Relaxed crystal structures

Ta6Si5 (Ibam), relaxed in r2SCAN:
{"group": "Ibam", "cell": {"a": 7.856, "b": 16.719, "c": 5.181}, "sites": [["Ta", "8g", 0, 0.3102, 0.25], ["Ta", "8j", 0.1156, 0.1448, 0], ["Ta", "8j", 0.2481, 0.4355, 0], ["Si", "4a", 0, 0, 0.25], ["Si", "8j", 0.0867, 0.5626, 0], ["Si", "8j", 0.203, 0.7856, 0]]}

Ta2Cr4Si5 (Ibam), relaxed in r2SCAN:
{"group": "Ibam", "cell": {"a": 7.481, "b": 15.765, "c": 4.84}, "sites": [["Cr", "8g", 0, 0.3078, 0.25], ["Ta", "8j", 0.1199, 0.1423, 0], ["Cr", "8j", 0.2455, 0.4389, 0], ["Si", "4a", 0, 0, 0.25], ["Si", "8j", 0.0776, 0.5644, 0], ["Si", "8j", 0.2073, 0.7876, 0]]}

Ta2Cr4Si5 (Ibam), relaxed in PBEsol:
{"group": "Ibam", "cell": {"a": 7.42, "b": 15.624, "c": 4.797}, "sites": [["Cr", "8g", 0, 0.3068, 0.25], ["Ta", "8j", 0.1187, 0.1415, 0], ["Cr", "8j", 0.2456, 0.4388, 0], ["Si", "4a", 0, 0, 0.25], ["Si", "8j", 0.0771, 0.5651, 0], ["Si", "8j", 0.2087, 0.7883, 0]]}

V6Si5 (Ibam), relaxed in r2SCAN:
{"group": "Ibam", "cell": {"a": 7.46, "b": 15.864, "c": 4.806}, "sites": [["V", "8g", 0, 0.3107, 0.25], ["V", "8j", 0.116, 0.1429, 0], ["V", "8j", 0.2466, 0.4349, 0], ["Si", "4a", 0, 0, 0.25], ["Si", "8j", 0.0898, 0.5635, 0], ["Si", "8j", 0.2013, 0.7862, 0]]}

Nb2V4Si5 (Ibam), relaxed in r2SCAN:
{"group": "Ibam", "cell": {"a": 7.607, "b": 16.042, "c": 4.901}, "sites": [["V", "8g", 0, 0.31, 0.25], ["Nb", "8j", 0.1189, 0.1418, 0], ["V", "8j", 0.2459, 0.437, 0], ["Si", "4a", 0, 0, 0.25], ["Si", "8j", 0.0811, 0.5633, 0], ["Si", "8j", 0.2053, 0.7865, 0]]}

V4Mo2Si5 (Ibam), relaxed in r2SCAN:
{"group": "Ibam", "cell": {"a": 7.525, "b": 15.868, "c": 4.823}, "sites": [["V", "8g", 0, 0.31, 0.25], ["Mo", "8j", 0.1214, 0.1435, 0], ["V", "8j", 0.245, 0.4366, 0], ["Si", "4a", 0, 0, 0.25], ["Si", "8j", 0.0865, 0.5637, 0], ["Si", "8j", 0.2017, 0.7869, 0]]}

V2Mo2Fe2Si5 (Ibam), relaxed in r2SCAN:
{"group": "Ibam", "cell": {"a": 7.54, "b": 15.507, "c": 4.765}, "sites": [["Fe", "8g", 0, 0.3073, 0.25], ["Mo", "8j", 0.1202, 0.1406, 0], ["V", "8j", 0.2456, 0.4379, 0], ["Si", "4a", 0, 0, 0.25], ["Si", "8j", 0.0815, 0.5671, 0], ["Si", "8j", 0.2031, 0.7849, 0]]}

V2Mo2Fe2Si5 (Ibam), relaxed in PBEsol:
{"group": "Ibam", "cell": {"a": 7.491, "b": 15.29, "c": 4.747}, "sites": [["Fe", "8g", 0, 0.3052, 0.25], ["Mo", "8j", 0.1174, 0.1412, 0], ["V", "8j", 0.2454, 0.4384, 0], ["Si", "4a", 0, 0, 0.25], ["Si", "8j", 0.0805, 0.5695, 0], ["Si", "8j", 0.2059, 0.7845, 0]]}
